Relaxed point defects in Cu2GeBeS4 (I-4)

Each is one defect in a periodic cell, named by the atoms that it adds and removes. Nearby atoms may have rearranged, and its site needn't be the most stable one. Unless it was free, the lattice is the bulk crystal's, which may come from another functional.

One S vacancy (Be6Cu12Ge6S23, charge -2), loosely relaxed in r2SCAN+rVV10:
47
Lattice="2.5952 -7.7855 -5.0323 2.5952 7.7855 -5.0323 7.7855 -2.5952 5.0323" pbc="T T T"
Cu 5.217 -2.678 -7.589
Be 7.873 -0.235 -7.384
Cu 4.987 2.787 -7.125
S 3.86 -3.983 -6.399
S 6.539 -1.324 -6.365
S 3.899 1.081 -6.361
Cu 2.682 2.555 -5.099
Cu 2.659 -2.623 -5.033
Cu 7.884 -2.613 -5.011
Ge 5.273 -0.05 -4.998
Cu 7.835 2.542 -4.996
Ge 4.877 -5.465 -4.833
S 6.307 -3.781 -3.89
S 4.032 3.809 -3.751
S 11.623 -3.88 -3.7
S 9.245 -1.441 -3.651
S 3.999 -1.34 -3.702
S 6.471 1.334 -3.687
Cu 7.657 -5.181 -2.662
Be 5.254 -2.613 -2.579
Be 10.342 -2.707 -2.509
Cu 7.873 -0.046 -2.515
Cu 2.669 0.073 -2.517
Be 5.221 2.566 -2.481
S 5.789 -6.237 -1.916
S 9.16 -8.876 -1.318
S 9.1 -3.935 -1.333
S 4.007 -3.735 -1.251
S 6.449 -1.387 -1.31
S 1.287 -1.259 -1.256
S 3.968 1.449 -1.297
S 9.211 1.395 -1.342
S 6.509 3.816 -1.349
Cu 10.086 5.08 -0.217
Ge 7.605 -7.486 -0.018
Ge 2.622 -2.551 0.008
Ge 7.828 -2.621 -0.037
Cu 5.201 0.033 -0.034
Ge 7.813 2.561 -0.014
S 6.622 -3.974 1.302
S 3.848 -1.227 1.324
S 9.035 -1.237 1.272
S 6.561 1.259 1.307
S 9.155 -6.36 1.463
Be 7.915 -5.137 2.531
Cu 5.302 -2.557 2.542
Be 7.816 0.034 2.519

One Be vacancy (Be5Cu12Ge6S24, charge -2), loosely relaxed in r2SCAN+rVV10:
47
Lattice="2.5952 -7.7855 -5.0323 2.5952 7.7855 -5.0323 7.7855 -2.5952 5.0323" pbc="T T T"
Cu 5.216 -2.651 -7.59
Be 7.776 -0.031 -7.553
Cu 5.159 2.607 -7.51
S 6.565 -1.272 -6.365
S 3.837 -3.993 -6.335
S 3.842 1.184 -6.319
Ge 5.214 -5.269 -5.054
Cu 7.826 -2.651 -5.019
Cu 2.606 -2.601 -5.018
Cu 12.963 -2.596 -5.011
Ge 5.286 0.005 -5.012
Ge 10.374 -0.006 -5.04
Cu 2.636 2.645 -5.012
Cu 7.729 2.564 -5.006
Ge 5.111 5.185 -5.017
S 3.944 -6.544 -3.672
S 6.373 -3.857 -3.704
S 11.616 -3.847 -3.677
S 9.177 -1.361 -3.707
S 3.975 -1.331 -3.726
S 6.371 1.35 -3.691
S 4.03 3.833 -3.717
Cu 7.773 0.021 -2.551
Cu 7.801 -5.193 -2.537
Be 5.164 -2.594 -2.53
Be 10.408 -2.597 -2.51
Cu 2.618 0.054 -2.49
Be 10.355 2.609 -2.515
Cu 7.755 5.184 -2.478
S 1.224 -1.347 -1.353
S 9.143 -8.994 -1.326
S 6.426 -6.57 -1.322
S 3.929 -3.781 -1.316
S 9.142 -3.808 -1.317
S 6.426 -1.376 -1.329
S 3.956 1.426 -1.33
S 9.141 1.387 -1.319
S 6.433 3.779 -1.329
Ge 7.773 -2.585 -0.007
Cu 5.156 0.035 -0.014
Ge 7.772 2.669 -0.041
S 8.985 -6.423 1.317
S 6.545 -3.945 1.3
S 3.801 -1.235 1.298
S 8.999 -1.227 1.299
S 6.599 1.25 1.292
Be 7.791 0.02 2.505

One Be vacancy (Be5Cu12Ge6S24, charge -1, atomic moments summing to 0.9 μB), loosely relaxed in r2SCAN+rVV10:
47
Lattice="2.5952 -7.7855 -5.0323 2.5952 7.7855 -5.0323 7.7855 -2.5952 5.0323" pbc="T T T"
Cu 5.217 -2.652 -7.596
Be 7.772 -0.025 -7.544
Cu 5.166 2.606 -7.52
S 6.561 -1.271 -6.361
S 3.844 -3.988 -6.334
S 3.85 1.189 -6.326
Ge 5.209 -5.27 -5.044
Cu 7.829 -2.656 -5.033
Cu 2.612 -2.599 -5.016
Cu 12.952 -2.591 -5.022
Ge 5.274 0.001 -5.011
Cu 2.611 2.62 -5.031
Cu 7.73 2.56 -5.016
Ge 5.133 5.187 -5.024
S 3.944 -6.55 -3.676
S 6.377 -3.855 -3.707
S 11.62 -3.841 -3.677
S 9.175 -1.365 -3.713
S 3.977 -1.327 -3.718
S 6.384 1.356 -3.697
S 3.997 3.822 -3.749
Cu 7.797 -5.193 -2.539
Be 5.17 -2.594 -2.526
Be 10.404 -2.599 -2.497
Cu 7.783 0.026 -2.545
Cu 2.612 0.068 -2.482
Be 10.365 2.611 -2.512
Cu 7.757 5.184 -2.485
S 9.137 -8.99 -1.323
S 6.429 -6.566 -1.323
S 3.935 -3.789 -1.317
S 9.145 -3.815 -1.316
S 6.428 -1.367 -1.329
S 1.228 -1.342 -1.345
S 3.962 1.432 -1.327
S 9.141 1.391 -1.314
S 6.441 3.775 -1.333
Ge 7.781 -7.781 -0.003
Ge 7.775 -2.594 -0.011
Cu 5.147 0.026 -0.016
Ge 7.768 2.666 -0.022
S 8.993 -6.42 1.322
S 6.548 -3.943 1.302
S 3.8 -1.238 1.308
S 8.991 -1.235 1.309
S 6.59 1.247 1.295
Be 7.787 0.023 2.519

One Ge vacancy (Be6Cu12Ge5S24, charge -4), relaxed in r2SCAN+rVV10:
47
Lattice="2.5952 -7.7855 -5.0323 2.5952 7.7855 -5.0323 7.7855 -2.5952 5.0323" pbc="T T T"
Cu 5.193 0.001 -10.031
Cu 5.264 -2.52 -7.532
Be 7.758 -0.125 -7.527
Cu 5.129 2.528 -7.502
S 3.85 -3.95 -6.376
S 6.524 -1.109 -6.37
S 3.849 1.13 -6.335
Ge 5.204 -5.191 -5.057
Cu 7.676 -2.497 -5.087
Cu 2.659 2.502 -5.07
Cu 2.67 -2.549 -4.953
Ge 10.331 0.015 -5.005
Ge 5.201 5.139 -5.049
Cu 7.715 2.512 -4.936
S 4.003 -6.531 -3.716
S 6.388 -3.835 -3.715
S 11.571 -3.816 -3.688
S 4.068 -1.334 -3.737
S 9.1 -1.346 -3.737
S 6.313 1.311 -3.719
S 3.983 3.826 -3.726
Be 5.055 -2.578 -2.574
Cu 2.673 -0.059 -2.565
Be 5.314 2.572 -2.587
Cu 7.786 -5.169 -2.516
Be 10.394 -2.447 -2.468
Cu 7.727 0.07 -2.541
Be 10.386 2.575 -2.512
Cu 7.785 5.178 -2.511
S 3.963 1.4 -1.355
S 9.135 -8.981 -1.306
S 6.432 -6.576 -1.338
S 3.954 -3.873 -1.306
S 9.154 -3.802 -1.318
S 1.24 -1.388 -1.307
S 6.452 -1.417 -1.342
S 9.165 1.365 -1.291
S 6.397 3.864 -1.27
Ge 7.794 -2.603 -0.001
Cu 5.227 0.008 -0.047
Ge 7.813 2.645 -0.037
S 9.008 -6.417 1.294
S 6.566 -3.98 1.317
S 3.853 -1.247 1.251
S 9.001 -1.247 1.347
S 6.587 1.261 1.293
Be 7.799 0.014 2.515

One Ge vacancy (Be6Cu12Ge5S24, charge -3, atomic moments summing to 0.8 μB), relaxed in r2SCAN+rVV10:
47
Lattice="2.5952 -7.7855 -5.0323 2.5952 7.7855 -5.0323 7.7855 -2.5952 5.0323" pbc="T T T"
Cu 5.195 0.002 -10.032
Cu 5.262 -2.551 -7.534
Be 7.757 -0.093 -7.537
Cu 5.108 2.544 -7.527
S 3.844 -3.962 -6.36
S 6.508 -1.128 -6.392
S 3.859 1.147 -6.347
Ge 5.219 -5.189 -5.056
Cu 7.671 -2.485 -5.097
Cu 2.667 2.519 -5.078
Ge 5.2 5.153 -5.051
Ge 10.345 0.01 -5.012
Cu 2.676 -2.551 -4.942
Cu 7.711 2.511 -4.943
S 4.001 -6.522 -3.722
S 6.393 -3.829 -3.709
S 11.581 -3.831 -3.695
S 4.074 -1.323 -3.745
S 9.114 -1.347 -3.724
S 6.3 1.319 -3.729
S 3.991 3.823 -3.716
Be 5.06 -2.572 -2.57
Cu 2.675 -0.062 -2.569
Cu 7.714 0.068 -2.564
Be 5.311 2.57 -2.561
Cu 7.784 -5.166 -2.511
Be 10.402 -2.493 -2.469
Be 10.386 2.584 -2.51
Cu 7.787 5.181 -2.513
S 9.139 -8.988 -1.307
S 6.434 -6.576 -1.33
S 3.949 -3.868 -1.305
S 9.161 -3.81 -1.309
S 1.24 -1.382 -1.306
S 6.444 -1.411 -1.338
S 3.964 1.393 -1.348
S 9.156 1.353 -1.305
S 6.406 3.869 -1.262
Ge 7.796 -2.6 -0.005
Cu 5.223 0.006 -0.033
Ge 7.804 2.625 -0.021
S 9.004 -6.412 1.293
S 6.566 -3.973 1.313
S 9.008 -1.251 1.345
S 3.844 -1.244 1.266
S 6.582 1.257 1.306
Be 7.801 0.007 2.519

One interstitial S atom (Be6Cu12Ge6S25, charge -2), loosely relaxed in r2SCAN+rVV10:
49
Lattice="2.5952 -7.7855 -5.0323 2.5952 7.7855 -5.0323 7.7855 -2.5952 5.0323" pbc="T T T"
S 4.273 -0.907 -8.201
Be 7.788 -0.013 -7.514
Cu 5.208 2.551 -7.523
Cu 5.418 -2.634 -7.228
S 3.852 -4.058 -6.375
S 6.74 -1.199 -6.138
S 3.835 1.379 -6.131
Cu 2.656 -2.615 -5.089
Ge 5.179 -5.234 -5.017
Ge 10.386 -0.076 -5.024
Ge 5.224 0.01 -5.02
Ge 5.163 5.153 -5.03
Cu 7.883 -2.753 -4.908
Cu 7.744 2.582 -4.928
S 3.979 -6.589 -3.713
S 6.393 -3.896 -3.667
S 9.263 -1.464 -3.669
S 3.981 -1.373 -3.736
S 3.881 3.878 -3.703
S 10.477 -5.152 -3.638
S 6.365 1.337 -3.642
Cu 7.757 -0.114 -2.594
Cu 2.552 -0.014 -2.594
Be 10.447 2.422 -2.616
Be 5.173 -2.638 -2.527
Be 5.095 2.603 -2.55
Cu 7.694 -5.257 -2.424
Be 10.554 -2.482 -2.35
S 9.197 1.232 -1.528
S 6.267 3.814 -1.459
S 1.284 -1.475 -1.403
S 6.412 -1.436 -1.351
S 3.879 1.351 -1.374
S 9.125 -9.088 -1.287
S 3.96 -3.852 -1.289
S 9.162 -3.808 -1.332
S 6.382 -6.603 -1.21
Ge 8.448 3.292 -0.668
Cu 5.114 -0.057 -0.143
Cu 10.34 5.004 -0.061
Ge 7.784 -2.634 -0.025
Cu 10.233 0.101 0.095
S 9.101 -6.493 1.221
S 6.605 -3.976 1.325
S 3.759 -1.222 1.258
S 8.913 -1.242 1.326
S 6.298 1.007 1.386
Cu 5.113 -2.57 2.438
Be 7.613 -0.053 2.496

One interstitial S atom (Be6Cu12Ge6S25, charge -1, atomic moments summing to 0.8 μB), loosely relaxed in r2SCAN+rVV10:
49
Lattice="2.5952 -7.7855 -5.0323 2.5952 7.7855 -5.0323 7.7855 -2.5952 5.0323" pbc="T T T"
S 4.261 -0.916 -8.255
Be 7.774 -0.028 -7.522
Cu 5.225 2.527 -7.545
Cu 5.393 -2.639 -7.281
S 3.858 -4.064 -6.365
S 6.697 -1.208 -6.159
S 3.842 1.362 -6.154
Cu 2.663 -2.609 -5.096
Ge 5.191 -5.227 -5.01
Ge 10.379 -0.062 -5.021
Ge 5.22 0.018 -5.002
Cu 7.728 2.603 -4.96
Ge 5.172 5.157 -5.042
Cu 7.876 -2.709 -4.91
S 3.981 -6.613 -3.747
S 6.4 -3.882 -3.669
S 3.978 -1.362 -3.732
S 9.257 -1.437 -3.654
S 3.928 3.867 -3.699
S 10.373 -5.277 -3.614
S 6.395 1.341 -3.643
Cu 7.801 -0.082 -2.554
Cu 2.572 0.019 -2.585
Cu 7.746 5.147 -2.591
Be 5.182 -2.621 -2.53
Be 5.136 2.587 -2.545
Cu 7.651 -5.231 -2.378
Be 10.535 -2.499 -2.365
S 9.219 1.322 -1.523
S 1.288 -1.449 -1.413
S 3.91 1.367 -1.359
S 6.315 3.82 -1.417
S 9.1 -9.096 -1.291
S 3.951 -3.837 -1.319
S 9.157 -3.8 -1.32
S 6.423 -1.413 -1.347
S 6.357 -6.619 -1.205
Ge 8.379 3.231 -0.557
Cu 5.102 -0.07 -0.126
Cu 10.264 4.939 -0.113
Ge 7.803 -2.598 -0.024
Cu 10.268 0.127 0.066
S 9.108 -6.495 1.219
S 6.619 -3.978 1.284
S 3.769 -1.25 1.279
S 8.935 -1.213 1.321
S 6.253 0.978 1.446
Be 7.885 -5.312 2.377
Be 7.63 -0.073 2.521

One interstitial Cu atom (Be6Cu13Ge6S24, charge +1), relaxed in r2SCAN+rVV10:
49
Lattice="2.5952 -7.7855 -5.0323 2.5952 7.7855 -5.0323 7.7855 -2.5952 5.0323" pbc="T T T"
Cu 5.205 -0.004 -10.03
Cu 5.194 -2.591 -7.541
Be 7.787 -0.007 -7.531
Cu 5.179 2.598 -7.531
S 3.807 -3.95 -6.367
S 6.566 -1.242 -6.343
S 3.852 1.202 -6.34
Ge 5.075 -5.188 -5.031
Cu 7.784 -5.182 -4.965
Cu 7.826 -2.61 -5.019
Ge 5.205 -0.019 -5.039
Cu 2.634 2.576 -5.012
Cu 7.788 2.592 -5.011
S 3.953 -6.553 -3.679
S 6.332 -3.82 -3.7
S 11.623 -3.82 -3.69
S 3.974 -1.374 -3.733
S 9.177 -1.354 -3.712
S 6.414 1.341 -3.719
S 3.979 3.848 -3.71
Cu 2.528 -0.092 -2.594
Be 5.197 2.59 -2.579
Cu 7.777 -5.181 -2.474
Be 10.384 -2.585 -2.508
Be 5.147 -2.546 -2.456
Cu 7.792 -0.001 -2.519
S 3.863 1.374 -1.383
S 6.53 3.812 -1.376
S 9.156 -9.016 -1.295
S 6.432 -6.577 -1.306
S 3.949 -3.815 -1.308
S 9.137 -3.795 -1.322
S 1.223 -1.39 -1.302
S 6.434 -1.362 -1.314
S 9.196 1.333 -1.344
Ge 7.797 -7.786 0.003
Cu 10.351 -5.189 0.002
Ge 2.596 -2.594 -0.006
Ge 7.782 -2.589 -0.004
Cu 5.175 0.014 -0.011
Ge 7.928 2.584 -0.017
S 9.008 -6.436 1.32
S 6.576 -3.95 1.312
S 3.797 -1.211 1.304
S 9 -1.238 1.312
S 6.639 1.238 1.32
Cu 5.244 -2.501 2.432
Be 7.8 -5.196 2.501
Be 7.807 -0.051 2.558

One interstitial Be atom (Be7Cu12Ge6S24, charge +2), relaxed in r2SCAN+rVV10:
49
Lattice="2.5952 -7.7855 -5.0323 2.5952 7.7855 -5.0323 7.7855 -2.5952 5.0323" pbc="T T T"
Cu 5.192 0.005 -10.039
Cu 5.174 -2.607 -7.521
Be 7.757 0.003 -7.517
Cu 5.194 2.585 -7.536
S 3.82 -3.99 -6.346
S 6.502 -1.214 -6.34
S 3.844 1.214 -6.336
Ge 5.169 -5.195 -5.014
Cu 2.586 -2.617 -5.013
Cu 7.732 -2.571 -4.997
Ge 5.163 -0.017 -4.996
Ge 10.385 -0.025 -5.033
Cu 7.806 2.561 -4.978
Be 2.564 5.175 -4.939
S 11.561 -3.924 -3.791
S 3.956 3.888 -3.805
S 3.964 -6.556 -3.698
S 6.402 -3.862 -3.7
S 3.954 -1.389 -3.693
S 9.175 -1.381 -3.709
S 6.372 1.374 -3.69
Cu 7.728 -0.069 -2.575
Cu 2.614 0.021 -2.557
Cu 7.755 -5.193 -2.468
Be 5.211 -2.61 -2.524
Be 5.142 2.529 -2.461
Cu 7.779 5.171 -2.502
Be 10.344 -2.552 -2.435
S 9.137 -9.033 -1.311
S 6.421 -6.599 -1.286
S 4.015 -3.875 -1.339
S 9.149 -3.829 -1.31
S 1.231 -1.474 -1.253
S 6.417 -1.385 -1.302
S 3.909 1.352 -1.293
S 9.111 1.445 -1.265
S 6.328 3.855 -1.35
Ge 2.795 -2.607 -0.011
Ge 7.785 -2.608 -0.012
Cu 10.335 -0.052 -0.003
Cu 5.167 -0.019 0.01
Ge 7.542 2.58 -0.007
S 9.004 -6.464 1.322
S 6.566 -3.942 1.324
S 8.977 -1.262 1.342
S 3.835 -1.225 1.368
S 6.49 1.204 1.366
Be 7.781 -5.21 2.405
Be 7.773 -0.023 2.535

One interstitial Be atom (Be7Cu12Ge6S24, charge +1, atomic moments summing to 0.8 μB), relaxed in r2SCAN+rVV10:
49
Lattice="2.5952 -7.7855 -5.0323 2.5952 7.7855 -5.0323 7.7855 -2.5952 5.0323" pbc="T T T"
Cu 5.197 -0.04 -9.988
Cu 5.162 -2.589 -7.535
Be 7.766 -0.014 -7.51
Cu 5.193 2.583 -7.54
S 3.853 -4.016 -6.347
S 6.492 -1.206 -6.329
S 3.836 1.206 -6.35
Ge 5.193 -5.2 -5.001
Cu 2.652 -2.598 -5.041
Cu 7.717 -2.562 -4.983
Ge 5.168 0.012 -4.999
Ge 10.389 -0.049 -5.029
Cu 7.799 2.568 -4.961
S 11.517 -3.958 -3.801
S 3.916 3.901 -3.826
S 3.98 -6.563 -3.687
S 6.401 -3.851 -3.676
S 3.966 -1.362 -3.684
S 9.168 -1.38 -3.696
S 6.359 1.392 -3.669
Cu 2.608 0.046 -2.553
Be 5.211 -2.593 -2.511
Be 10.38 -2.595 -2.488
Cu 7.761 -0.012 -2.533
Be 5.108 2.604 -2.481
Cu 7.789 5.168 -2.513
Cu 7.731 -5.173 -2.417
S 9.253 1.424 -1.366
S 6.236 3.954 -1.429
S 9.147 -9.091 -1.265
S 6.399 -6.615 -1.252
S 4.009 -3.864 -1.331
S 9.165 -3.822 -1.307
S 1.244 -1.456 -1.266
S 6.437 -1.37 -1.306
S 3.939 1.359 -1.29
Ge 7.397 2.457 -0.08
Ge 2.766 -2.604 -0.007
Ge 7.802 -2.596 -0.016
Cu 10.34 -0.061 -0.025
Cu 5.215 -0.003 0.021
Be 10.255 2.6 0.06
S 9.064 -6.465 1.254
S 6.597 -3.943 1.32
S 3.835 -1.22 1.342
S 8.975 -1.241 1.338
S 6.42 1.121 1.548
Be 7.846 -5.238 2.372
Be 7.746 -0.058 2.585

One interstitial Ge atom (Be6Cu12Ge7S24, charge +2), loosely relaxed in r2SCAN+rVV10:
49
Lattice="2.5952 -7.7855 -5.0323 2.5952 7.7855 -5.0323 7.7855 -2.5952 5.0323" pbc="T T T"
Cu 5.211 -2.549 -7.562
Be 7.645 0.123 -7.475
Cu 5.165 2.626 -7.499
S 3.853 -3.898 -6.36
S 6.535 -1.194 -6.334
S 3.83 1.22 -6.343
Ge 5.161 -5.152 -5.047
Cu 7.783 -2.588 -5.043
Ge 5.165 -0.001 -5.023
Ge 10.277 0.072 -4.95
Cu 2.625 2.583 -5.002
Cu 7.734 2.581 -5.035
S 3.894 -6.476 -3.726
S 6.389 -3.824 -3.733
S 11.591 -3.835 -3.709
S 3.936 -1.352 -3.729
S 9.129 -1.358 -3.702
S 6.39 1.362 -3.714
S 3.974 3.881 -3.726
Be 5.161 -2.583 -2.571
Be 5.211 2.65 -2.578
Cu 7.758 -5.141 -2.517
Be 10.392 -2.57 -2.525
Cu 2.597 0.015 -2.535
Cu 7.78 0.036 -2.528
Be 10.417 2.52 -2.487
Cu 8.485 4.629 -1.825
S 9.168 -3.815 -1.359
S 1.205 -1.356 -1.364
S 6.439 -1.374 -1.394
S 3.904 1.483 -1.408
S 6.413 -6.529 -1.333
S 3.958 -3.784 -1.319
S 9.15 1.342 -1.292
S 6.449 3.836 -1.312
S 9.179 -8.853 -1.198
Cu 5.203 0.204 -0.166
Ge 2.528 -2.609 -0.081
Ge 7.851 -2.603 -0.055
Cu 10.346 -5.19 0.001
Ge 7.799 2.59 -0.008
Cu 10.36 5.163 0.005
S 3.544 -1.007 1.171
S 9.012 -6.436 1.331
S 6.648 -4.11 1.253
S 9.007 -1.235 1.325
S 6.553 1.292 1.339
Ge 5.776 -1.495 1.457
Be 7.867 0.091 2.512

One interstitial Ge atom (Be6Cu12Ge7S24, charge +1, atomic moments summing to 0.7 μB), loosely relaxed in r2SCAN+rVV10:
49
Lattice="2.5952 -7.7855 -5.0323 2.5952 7.7855 -5.0323 7.7855 -2.5952 5.0323" pbc="T T T"
Cu 5.216 -2.55 -7.554
Be 7.686 0.111 -7.474
Cu 5.189 2.604 -7.491
S 3.841 -3.9 -6.363
S 6.538 -1.182 -6.328
S 3.813 1.245 -6.317
Ge 5.135 5.164 -5.103
Ge 5.158 -5.145 -5.045
Cu 7.777 -2.586 -5.044
Ge 5.162 0.015 -5.024
Ge 10.329 0.049 -4.956
Cu 7.74 2.565 -5.032
Cu 2.637 7.701 -4.98
S 3.936 -6.48 -3.704
S 6.403 -3.838 -3.731
S 3.943 -1.353 -3.738
S 9.143 -1.354 -3.708
S 6.37 1.382 -3.709
S 3.946 3.877 -3.741
S 11.611 -3.782 -3.649
Be 5.167 -2.594 -2.582
Cu 7.805 0.066 -2.554
Be 5.204 2.697 -2.58
Cu 7.789 -5.174 -2.52
Be 10.379 -2.563 -2.49
Cu 2.583 -0.004 -2.546
Be 10.438 2.471 -2.487
Cu 8.459 4.678 -1.898
S 6.455 -1.373 -1.464
S 1.217 -1.387 -1.365
S 3.878 1.51 -1.445
S 6.434 3.908 -1.369
S 6.43 -6.548 -1.312
S 3.974 -3.793 -1.313
S 9.114 -3.781 -1.326
S 9.137 1.373 -1.294
S 9.259 -8.921 -1.111
Cu 5.213 0.166 -0.356
Cu 10.337 -5.166 -0.019
Ge 7.734 -2.599 0.014
Cu 10.355 0.006 0.031
Ge 7.761 2.641 0.036
S 3.553 -0.993 1.133
S 9.058 -6.455 1.329
S 6.655 -4.183 1.296
S 8.989 -1.243 1.33
S 6.483 1.16 1.328
Ge 5.771 -1.326 1.481
Be 7.842 0.056 2.542

S in place of one Cu atom (Be6Cu11Ge6S25, charge +1), relaxed in r2SCAN+rVV10:
48
Lattice="2.5952 -7.7855 -5.0323 2.5952 7.7855 -5.0323 7.7855 -2.5952 5.0323" pbc="T T T"
Cu 5.171 -2.607 -7.601
Be 7.843 -0.09 -7.458
S 5.549 2.023 -7.18
S 3.798 -3.934 -6.37
S 3.725 1.055 -6.36
S 6.527 -1.285 -6.349
Ge 5.168 -5.095 -5.067
Cu 7.78 -2.648 -5.019
Ge 5.216 -0.075 -4.993
Cu 7.818 2.602 -4.971
S 11.557 -3.862 -3.753
S 9.132 -1.328 -3.774
S 3.963 3.833 -3.778
S 3.998 -6.729 -3.712
S 6.381 -3.833 -3.679
S 3.939 -1.36 -3.704
S 6.369 1.379 -3.73
Be 10.261 -2.66 -2.657
Cu 7.808 0.07 -2.568
Cu 7.775 -5.198 -2.526
Be 5.23 -2.485 -2.516
Cu 2.59 0.031 -2.522
Be 5.149 2.606 -2.528
Cu 7.773 5.225 -2.467
S 9.155 1.408 -1.361
S 9.144 -8.961 -1.304
S 6.408 -6.558 -1.309
S 9.114 -3.8 -1.338
S 1.241 -1.35 -1.324
S 6.483 -1.285 -1.34
S 3.905 1.396 -1.291
S 6.411 3.799 -1.34
S 4.14 -3.593 -1.18
Cu 10.399 -0.025 -0.079
Ge 7.798 -7.718 0.01
Cu 10.334 -5.176 0.003
Ge 7.773 -2.557 -0.023
Ge 2.6 -2.537 0.003
Cu 5.181 0.003 0.001
Ge 7.762 2.562 -0.049
Cu 10.339 5.171 -0.022
S 8.942 -6.356 1.308
S 6.557 -3.865 1.338
S 3.827 -1.221 1.343
S 9.02 -1.215 1.287
S 6.556 1.244 1.304
Be 7.767 -5.13 2.469
Be 7.777 0.01 2.488

S in place of one Be atom (Be5Cu12Ge6S25, charge +2), loosely relaxed in r2SCAN+rVV10:
48
Lattice="2.5952 -7.7855 -5.0323 2.5952 7.7855 -5.0323 7.7855 -2.5952 5.0323" pbc="T T T"
Cu 5.133 -2.535 -7.606
Be 7.776 -0.006 -7.545
Cu 5.17 2.604 -7.529
S 3.902 -4.01 -6.378
S 6.587 -1.301 -6.399
S 3.862 1.175 -6.375
Cu 7.859 -2.677 -5.07
Ge 5.236 -0.092 -5.119
Cu 2.655 -2.638 -5.046
Ge 10.373 0.009 -5.026
Cu 7.744 2.591 -5.026
Ge 5.141 -5.145 -4.916
S 3.798 4.096 -3.972
S 6.433 1.296 -3.769
S 3.93 -6.556 -3.683
S 6.439 -3.824 -3.69
S 11.591 -3.78 -3.746
S 4.012 -1.387 -3.744
S 9.134 -1.36 -3.732
S 4.298 1.898 -2.807
Cu 7.786 0.028 -2.563
Cu 2.673 0.087 -2.604
Cu 7.772 -5.202 -2.478
Be 5.224 -2.596 -2.504
Be 10.358 -2.601 -2.529
Cu 7.738 5.103 -2.457
S 1.235 -1.25 -1.434
S 9.133 1.415 -1.37
S 6.392 3.698 -1.351
S 9.095 -8.988 -1.341
S 6.389 -6.558 -1.294
S 3.943 -3.776 -1.336
S 9.173 -3.846 -1.315
S 6.478 -1.386 -1.325
S 3.918 1.099 -0.923
Ge 2.602 -2.456 -0.118
Cu 10.425 0.025 -0.113
Cu 10.357 -10.337 -0.031
Ge 7.808 -2.635 -0.021
Ge 7.774 2.637 -0.029
Cu 5.365 -0.172 0.203
S 9.015 -6.422 1.304
S 6.557 -3.939 1.301
S 8.968 -1.207 1.261
S 3.808 -1.281 1.371
S 6.617 1.281 1.372
Be 7.786 -5.166 2.464
Be 7.78 -0.009 2.522

S in place of one Be atom (Be5Cu12Ge6S25, charge -2), loosely relaxed in r2SCAN+rVV10:
48
Lattice="2.5952 -7.7855 -5.0323 2.5952 7.7855 -5.0323 7.7855 -2.5952 5.0323" pbc="T T T"
Cu 5.145 -2.619 -7.514
Be 7.687 -0.041 -7.489
Cu 5.075 2.654 -7.418
S 3.749 -3.976 -6.318
S 6.454 -1.276 -6.31
S 3.771 1.188 -6.296
Cu 7.757 -2.696 -5.083
Cu 12.928 -2.598 -4.999
Ge 10.362 -0.039 -5.05
Cu 2.623 2.69 -5.021
Ge 5.059 5.248 -4.992
Ge 5.017 -5.234 -4.932
Ge 5.14 0.02 -4.904
S 7.213 1.149 -4.177
S 9.227 -1.513 -3.774
S 11.602 -3.879 -3.686
S 6.284 -3.816 -3.698
S 3.809 -1.44 -3.74
S 3.931 3.937 -3.711
S 3.81 -6.549 -3.563
S 5.393 1.34 -3.139
Cu 7.796 -5.113 -2.626
Be 10.432 -2.644 -2.515
Be 5.086 -2.538 -2.528
Cu 8.055 -0.131 -2.458
Cu 2.561 0.03 -2.503
Cu 7.712 5.195 -2.452
S 6.526 -6.604 -1.445
S 1.176 -1.322 -1.353
S 6.405 -1.289 -1.359
S 6.393 3.739 -1.367
S 9.146 -9.003 -1.331
S 9.098 -3.785 -1.341
S 3.877 -3.72 -1.296
S 9.158 1.437 -1.314
S 3.741 1.364 -1.127
Cu 5.426 -4.924 -0.235
Ge 7.748 2.662 -0.052
Cu 10.236 -5.243 -0.011
Ge 7.792 -2.481 -0.043
Cu 5.118 0.004 0.061
S 8.907 -6.448 1.341
S 6.589 -3.806 1.297
S 9.02 -1.166 1.302
S 6.574 1.255 1.275
S 3.738 -1.226 1.355
Be 7.729 -5.128 2.496
Be 7.765 0.027 2.495

S in place of one Be atom (Be5Cu12Ge6S25, charge -4), loosely relaxed in r2SCAN+rVV10:
48
Lattice="2.5952 -7.7855 -5.0323 2.5952 7.7855 -5.0323 7.7855 -2.5952 5.0323" pbc="T T T"
Cu 5.226 -2.61 -7.454
Cu 5.024 2.606 -7.389
S 3.746 -3.97 -6.34
S 6.535 -1.198 -6.299
S 3.747 1.102 -6.264
Cu 7.864 -2.675 -5.065
Cu 12.759 -2.506 -5.074
Ge 5.025 -5.238 -4.969
Cu 2.621 2.615 -4.962
Ge 5.025 5.243 -4.997
Ge 5.153 -0.014 -4.894
Ge 9.892 0.148 -4.946
S 7.817 0.868 -4.134
S 6.222 -3.695 -3.814
S 3.714 -6.526 -3.66
S 11.667 -3.92 -3.654
S 3.803 -1.412 -3.692
S 3.945 3.912 -3.683
S 9.272 -1.757 -3.554
S 5.613 1.402 -3.374
Cu 7.862 -4.925 -2.845
Be 5.076 -7.671 -2.56
Be 5.056 -2.569 -2.505
Cu 2.555 0.058 -2.468
Cu 7.735 5.264 -2.467
Be 10.441 -2.825 -2.4
Cu 8.164 -0.309 -2.234
S 6.469 -6.365 -1.857
S 6.452 3.757 -1.382
S 8.955 -8.838 -1.27
S 3.847 -3.768 -1.263
S 1.13 -1.274 -1.321
S 6.36 -1.333 -1.314
S 9.086 -3.921 -1.232
S 9.22 1.438 -1.244
S 3.807 1.483 -1.248
Cu 5.425 -5.051 -0.311
Ge 7.799 2.675 -0.051
Ge 7.774 -2.528 -0.023
Cu 5.057 0.049 -0.007
Cu 10.269 -5.329 0.086
S 6.573 1.284 1.213
S 6.54 -3.84 1.288
S 3.696 -1.199 1.313
S 8.878 -6.46 1.403
S 8.945 -1.176 1.355
Be 7.755 -5.133 2.498
Be 7.651 0.039 2.548
